Relaxed structures: Pnma CoB(110) on Pa-3 MgTe2(110)

3 cells of CoB(110) on 1 of MgTe2(110), with [1-11] along [001]; the film is strained by +4.8% and −3.2% in the plane and −0.8% along its normal. The learned potential PET-MAD placed the film on the substrate, for up to three pairs of terminations. DFT then relaxed up to 6 Å on each side of the interface, with the rest of the substrate held and the rest of the film rigid, and the same atoms of each slab alone.

The interface (48 B, 48 Co, 18 Mg and 36 Te atoms), relaxed in r2SCAN+rVV10:
150
Lattice="7.0431 0 0 0 9.9604 0 0 0 46.08" pbc="T T F"
Te 4.68 4.923 6.657
Te 4.367 8.888 7.731
Te 2.595 1.087 7.812
Mg 7.023 5.008 8.204
Mg 6.939 0.112 8.29
Te 2.855 5.048 8.76
Te 6.169 2.602 9.293
Mg 3.574 7.519 10.231
Mg 3.378 2.477 10.282
Te 0.875 8.564 10.412
Te 6.234 6.386 10.491
Te 0.774 2.488 11.544
Te 4.297 0.016 11.689
Mg 0 0 12.839
Te 4.319 3.852 12.839
Mg 0 4.98 12.839
Te 2.724 6.108 12.839
Te 2.724 0 13.967
Te 6.246 7.47 14.201
Te 6.246 1.362 15.329
Mg 3.522 2.49 15.329
Te 0.797 3.618 15.329
Mg 3.522 7.47 15.329
Te 0.797 7.47 16.457
Te 4.319 4.98 16.691
Mg 0 0 17.819
Te 2.724 1.128 17.819
Mg 0 4.98 17.819
Te 4.319 8.832 17.819
Te 2.724 4.98 18.947
Te 6.246 2.49 19.181
Mg 3.522 2.49 20.309
Te 6.246 6.342 20.309
Mg 3.522 7.47 20.309
Te 0.797 8.598 20.309
Te 0.797 2.49 21.437
Te 4.319 0 21.671
Mg 0 0 22.799
Te 4.319 3.852 22.799
Mg 0 4.98 22.799
Te 2.724 6.108 22.799
Te 2.75 0.048 23.937
Te 6.291 7.527 24.105
Mg 3.507 7.495 25.153
Mg 3.584 2.557 25.312
Te 0.861 3.579 25.318
Te 6.252 1.355 25.53
Te 4.435 5.136 26.372
Te 0.84 7.582 26.39
Te 2.803 0.564 27.61
Mg 6.993 5.13 27.591
Mg 6.964 0.009 28.172
Te 2.72 4.189 28.732
Te 4.976 7.624 28.721
B 3.771 1.039 29.557
B 1.262 7.684 29.613
B 5.975 4.359 29.696
Co 1.911 9.557 29.866
Co 4.394 2.982 30.011
Co 6.652 6.291 29.957
Co 5.54 0.854 30.441
Co 0.785 4.177 30.375
Co 3.128 7.522 30.375
B 6.292 2.838 30.525
B 1.535 6.218 30.547
B 3.869 9.548 30.611
B 0.117 9.759 30.699
B 2.41 3.018 30.815
B 4.768 6.37 30.823
Co 3.127 5.091 31.122
Co 5.487 8.395 31.147
Co 0.771 1.766 31.211
Co 3.193 1.316 31.55
Co 5.569 4.651 31.616
Co 0.892 7.997 31.556
B 3.858 3.317 31.922
B 6.204 6.643 31.936
B 1.546 9.955 31.871
B 4.789 0.125 32.128
B 0.11 3.46 32.127
B 2.451 6.759 32.118
Co 5.509 2.221 32.5
Co 0.817 5.537 32.473
Co 3.178 8.837 32.492
Co 6.723 0.018 32.811
Co 2.029 3.363 32.868
Co 4.362 6.661 32.866
B 0.386 2.05 33.225
B 2.726 5.366 33.238
B 5.084 8.689 33.238
B 3.674 2.22 33.392
B 6.028 5.559 33.414
B 1.335 8.88 33.391
Co 1.982 0.876 33.745
Co 4.335 4.193 33.771
Co 6.692 7.525 33.754
Co 4.438 0.457 34.165
Co 6.792 3.786 34.157
Co 2.095 7.106 34.16
B 5.116 2.432 34.526
B 0.42 5.752 34.526
B 2.768 9.072 34.526
B 1.361 2.597 34.7
B 3.709 5.917 34.7
B 6.056 9.237 34.7
Co 6.734 1.317 35.084
Co 2.038 4.637 35.084
Co 4.386 7.958 35.084
Co 3.285 2.469 35.42
Co 5.633 5.79 35.42
Co 0.937 9.11 35.42
B 1.638 1.198 35.806
B 3.986 4.518 35.806
B 6.334 7.838 35.806
B 4.882 1.364 36.007
B 0.186 4.684 36.007
B 2.534 8.004 36.007
Co 3.205 0.037 36.368
Co 5.553 3.358 36.368
Co 0.857 6.678 36.368
Co 0.99 2.92 36.702
Co 3.337 6.24 36.702
Co 5.685 9.56 36.702
B 6.291 1.556 37.093
B 1.595 4.876 37.093
B 3.943 8.196 37.093
B 2.569 1.753 37.304
B 4.917 5.073 37.304
B 0.221 8.393 37.304
Co 0.918 0.462 37.589
Co 3.265 3.782 37.589
Co 5.613 7.102 37.589
Co 4.458 1.625 38.011
Co 6.806 4.946 38.011
Co 2.111 8.266 38.011
B 2.797 0.322 38.473
B 5.144 3.643 38.473
B 0.449 6.963 38.473
B 5.99 0.576 38.717
Co 6.714 2.488 38.741
B 1.295 3.896 38.717
Co 2.018 5.808 38.741
B 3.643 7.216 38.717
Co 4.366 9.128 38.741
Co 2.043 2.129 39.152
Co 4.39 5.449 39.152
Co 6.738 8.769 39.152
B 0.516 0.816 39.49
B 2.864 4.136 39.49
B 5.211 7.456 39.49

The strained slab of Pnma CoB(110) alone (48 B and 48 Co atoms), relaxed in r2SCAN+rVV10:
96
Lattice="7.0431 0 0 0 9.9604 0 0 0 23.04" pbc="T T F"
B 3.63 1.052 6.588
B 5.978 4.372 6.588
B 1.283 7.692 6.588
Co 4.324 2.975 6.896
Co 6.672 6.295 6.896
Co 1.976 9.615 6.896
Co 5.461 0.877 7.349
Co 0.766 4.197 7.349
Co 3.113 7.517 7.349
B 6.246 2.848 7.402
B 1.551 6.168 7.402
B 3.898 9.488 7.402
B 2.39 3.136 7.704
B 4.738 6.456 7.704
B 0.043 9.777 7.704
Co 0.741 1.79 8.116
Co 3.088 5.111 8.116
Co 5.436 8.431 8.116
Co 3.168 1.376 8.454
Co 5.516 4.696 8.454
Co 0.821 8.016 8.454
B 1.493 0.024 8.8
B 3.841 3.344 8.8
B 6.189 6.665 8.8
B 4.748 0.17 9.04
B 0.052 3.49 9.04
B 2.4 6.81 9.04
Co 5.476 2.258 9.395
Co 0.78 5.578 9.395
Co 3.128 8.898 9.395
Co 6.686 0.06 9.754
Co 1.99 3.38 9.754
Co 4.338 6.7 9.754
B 0.347 2.082 10.142
B 2.695 5.402 10.142
B 5.043 8.722 10.142
B 3.636 2.262 10.306
B 5.984 5.582 10.306
B 1.289 8.902 10.306
Co 1.945 0.908 10.661
Co 4.293 4.229 10.661
Co 6.64 7.549 10.661
Co 4.399 0.492 11.069
Co 6.747 3.813 11.069
Co 2.051 7.133 11.069
B 5.069 2.464 11.436
B 0.374 5.785 11.436
B 2.721 9.105 11.436
B 1.314 2.63 11.61
B 3.662 5.95 11.61
B 6.01 9.27 11.61
Co 6.687 1.35 11.994
Co 1.991 4.67 11.994
Co 4.339 7.99 11.994
Co 3.238 2.502 12.33
Co 5.586 5.822 12.33
Co 0.891 9.142 12.33
B 1.591 1.231 12.716
B 3.939 4.551 12.716
B 6.287 7.871 12.716
B 4.835 1.397 12.917
B 0.14 4.717 12.917
B 2.487 8.037 12.917
Co 3.158 0.07 13.278
Co 5.506 3.39 13.278
Co 0.81 6.711 13.278
Co 0.943 2.953 13.611
Co 3.29 6.273 13.611
Co 5.638 9.593 13.611
B 6.244 1.589 14.002
B 1.548 4.909 14.002
B 3.896 8.229 14.002
B 2.522 1.786 14.214
B 4.87 5.106 14.214
B 0.174 8.426 14.214
Co 0.871 0.495 14.498
Co 3.218 3.815 14.498
Co 5.566 7.135 14.498
Co 4.412 1.658 14.921
Co 6.759 4.979 14.921
Co 2.064 8.299 14.921
B 2.75 0.355 15.383
B 5.098 3.675 15.383
B 0.402 6.996 15.383
B 5.943 0.609 15.627
B 1.248 3.929 15.627
B 3.596 7.249 15.627
Co 6.667 2.521 15.651
Co 1.971 5.841 15.651
Co 4.319 9.161 15.651
Co 1.996 2.162 16.061
Co 4.343 5.482 16.061
Co 6.691 8.802 16.061
B 0.469 0.849 16.399
B 2.817 4.169 16.399
B 5.165 7.489 16.399

The interface (48 B, 48 Co, 18 Mg and 36 Te atoms), relaxed in r2SCAN+rVV10:
150
Lattice="7.0431 0 0 0 9.9604 0 0 0 46.08" pbc="T T F"
Te 4.68 4.923 6.798
Te 4.367 8.888 7.872
Te 2.595 1.087 7.953
Mg 7.023 5.008 8.345
Mg 6.939 0.112 8.431
Te 2.855 5.048 8.901
Te 6.169 2.602 9.434
Mg 3.378 2.477 10.423
Mg 3.574 7.519 10.372
Te 6.234 6.386 10.632
Te 0.875 8.564 10.553
Te 0.774 2.488 11.685
Te 4.297 0.016 11.83
Mg 0 0 12.98
Te 4.319 3.852 12.98
Mg 0 4.98 12.98
Te 2.724 6.108 12.98
Te 2.724 0 14.108
Te 6.246 7.47 14.342
Te 6.246 1.362 15.47
Mg 3.522 2.49 15.47
Te 0.797 3.618 15.47
Mg 3.522 7.47 15.47
Te 0.797 7.47 16.598
Te 4.319 4.98 16.832
Mg 0 0 17.96
Te 2.724 1.128 17.96
Mg 0 4.98 17.96
Te 4.319 8.832 17.96
Te 2.724 4.98 19.088
Te 6.246 2.49 19.322
Mg 3.522 2.49 20.45
Te 6.246 6.342 20.45
Mg 3.522 7.47 20.45
Te 0.797 8.598 20.45
Te 0.797 2.49 21.578
Te 4.319 0 21.812
Mg 0 0 22.94
Te 4.319 3.852 22.94
Mg 0 4.98 22.94
Te 2.724 6.108 22.94
Te 2.74 9.896 24.1
Te 6.346 7.519 24.341
Mg 3.521 2.444 25.302
Mg 3.578 7.356 25.347
Te 0.8 3.636 25.396
Te 6.255 1.352 25.603
Te 4.412 4.839 26.466
Te 0.943 7.56 26.613
Mg 6.793 5.081 27.869
Te 2.355 1.717 28.049
Te 4.593 8.57 27.997
Mg 6.914 0.288 28.367
Te 2.823 5.424 28.731
Co 3.719 0.305 29.705
Co 1.441 3.577 29.664
Co 6.102 7.061 29.774
B 0.609 5.785 30.045
B 3.15 2.358 30.112
B 5.509 9.062 30.122
B 6.854 2.56 30.171
B 4.615 5.911 30.24
B 2.212 9.173 30.262
Co 1.472 1.203 30.579
Co 6.197 4.533 30.574
Co 3.846 7.892 30.6
Co 6.136 0.82 30.907
Co 3.762 4.148 30.872
Co 1.427 7.449 30.934
B 5.386 2.753 31.129
B 0.702 9.38 31.169
B 3.11 6.167 31.359
B 2.157 2.976 31.489
B 6.816 6.316 31.514
B 4.516 9.633 31.507
Co 3.814 1.657 31.83
Co 1.451 4.999 31.797
Co 6.153 8.323 31.887
Co 0.231 2.803 32.222
Co 4.925 6.13 32.284
Co 2.579 9.445 32.259
B 1.874 1.525 32.602
B 6.59 4.837 32.601
B 4.217 8.178 32.618
B 5.634 1.707 32.751
B 3.275 5.002 32.762
B 0.938 8.338 32.766
Co 0.282 0.351 33.126
Co 4.972 3.665 33.092
Co 2.602 6.989 33.157
Co 2.517 3.255 33.522
Co 0.166 6.575 33.531
Co 4.867 9.91 33.533
B 4.205 1.92 33.893
B 1.843 5.223 33.887
B 6.551 8.562 33.905
B 0.908 2.073 34.07
B 5.61 5.382 34.079
B 3.261 8.719 34.085
Co 2.552 0.785 34.446
Co 0.204 4.105 34.446
Co 4.899 7.425 34.446
Co 6.021 1.925 34.825
Co 3.673 5.245 34.825
Co 1.326 8.566 34.825
B 0.639 0.659 35.182
B 5.334 3.979 35.182
B 2.986 7.299 35.182
B 4.382 0.825 35.36
B 2.034 4.145 35.36
B 6.729 7.465 35.36
Co 3.742 2.817 35.724
Co 1.394 6.137 35.724
Co 6.09 9.457 35.724
Co 1.284 2.385 36.111
Co 5.979 5.705 36.111
Co 3.631 9.025 36.111
B 2.98 1.046 36.507
B 0.632 4.367 36.507
B 5.328 7.687 36.507
B 6.764 1.212 36.65
B 4.416 4.532 36.65
B 2.069 7.852 36.65
Co 6.07 3.259 36.978
Co 3.722 6.579 36.978
Co 1.375 9.899 36.978
Co 4.816 1.041 37.377
Co 2.468 4.361 37.377
Co 0.12 7.681 37.377
B 4.12 3.085 37.728
B 1.772 6.405 37.728
B 6.467 9.725 37.728
B 3.241 0.017 38.127
B 0.893 3.337 38.127
B 5.589 6.657 38.127
Co 2.523 1.951 38.306
Co 0.175 5.271 38.306
Co 4.871 8.591 38.306
Co 0.11 1.539 38.6
Co 4.806 4.86 38.6
Co 2.458 8.18 38.6
B 1.729 0.223 39.018
B 6.425 3.543 39.018
B 4.077 6.863 39.018
B 5.633 0.387 39.19
B 3.286 3.707 39.19
B 0.938 7.028 39.19
Co 4.922 2.409 39.347
Co 2.575 5.729 39.347
Co 0.227 9.049 39.347

The strained slab of Pnma CoB(110) alone (48 B and 48 Co atoms), relaxed in r2SCAN+rVV10:
96
Lattice="7.0431 0 0 0 9.9604 0 0 0 23.04" pbc="T T F"
Co 3.74 0.407 6.755
Co 1.392 3.727 6.755
Co 6.088 7.047 6.755
B 3.021 2.411 6.952
B 0.673 5.731 6.952
B 5.369 9.051 6.952
B 6.929 2.594 7.117
B 4.581 5.915 7.117
B 2.233 9.235 7.117
Co 1.489 1.264 7.526
Co 6.184 4.584 7.526
Co 3.837 7.904 7.526
Co 6.138 0.855 7.816
Co 3.79 4.175 7.816
Co 1.442 7.495 7.816
B 5.417 2.767 8.006
B 3.069 6.087 8.007
B 0.722 9.407 8.007
B 2.175 3.041 8.406
B 6.871 6.361 8.406
B 4.523 9.681 8.406
Co 3.823 1.735 8.739
Co 1.475 5.055 8.739
Co 6.17 8.375 8.739
Co 0.248 2.842 9.156
Co 4.944 6.163 9.156
Co 2.596 9.483 9.156
B 1.898 1.57 9.502
B 6.594 4.89 9.502
B 4.246 8.21 9.502
B 5.663 1.727 9.631
B 3.316 5.047 9.631
B 0.968 8.367 9.631
Co 0.322 0.383 10
Co 5.017 3.703 10
Co 2.67 7.023 10
Co 2.561 3.296 10.419
Co 0.214 6.616 10.419
Co 4.909 9.936 10.419
B 4.243 1.955 10.779
B 1.896 5.275 10.779
B 6.591 8.595 10.779
B 0.948 2.114 10.969
B 5.643 5.434 10.969
B 3.296 8.754 10.969
Co 2.593 0.826 11.333
Co 0.245 4.146 11.333
Co 4.941 7.466 11.333
Co 6.063 1.966 11.712
Co 3.715 5.286 11.712
Co 1.367 8.606 11.712
B 0.68 0.7 12.069
B 5.376 4.02 12.069
B 3.028 7.34 12.069
B 4.423 0.865 12.247
B 2.076 4.185 12.247
B 6.771 7.505 12.247
Co 3.784 2.857 12.611
Co 1.436 6.178 12.611
Co 6.131 9.498 12.611
Co 1.325 2.425 12.998
Co 6.021 5.745 12.998
Co 3.673 9.066 12.998
B 3.022 1.087 13.395
B 0.674 4.407 13.395
B 5.369 7.727 13.395
B 6.806 1.253 13.537
B 4.458 4.573 13.537
B 2.11 7.893 13.537
Co 6.112 3.299 13.865
Co 3.764 6.619 13.865
Co 1.416 9.94 13.865
Co 4.857 1.081 14.264
Co 2.51 4.401 14.264
Co 0.162 7.722 14.264
B 4.161 3.125 14.615
B 1.813 6.445 14.615
B 6.509 9.765 14.615
B 3.283 0.058 15.014
B 0.935 3.378 15.014
B 5.63 6.698 15.014
Co 2.564 1.991 15.193
Co 0.217 5.311 15.193
Co 4.912 8.632 15.193
Co 0.152 1.58 15.488
Co 4.847 4.9 15.488
Co 2.499 8.22 15.488
B 1.771 0.263 15.905
B 6.466 3.583 15.905
B 4.119 6.904 15.905
B 5.675 0.428 16.078
B 3.327 3.748 16.078
B 0.98 7.068 16.078
Co 4.964 2.449 16.234
Co 2.616 5.769 16.234
Co 0.269 9.089 16.234
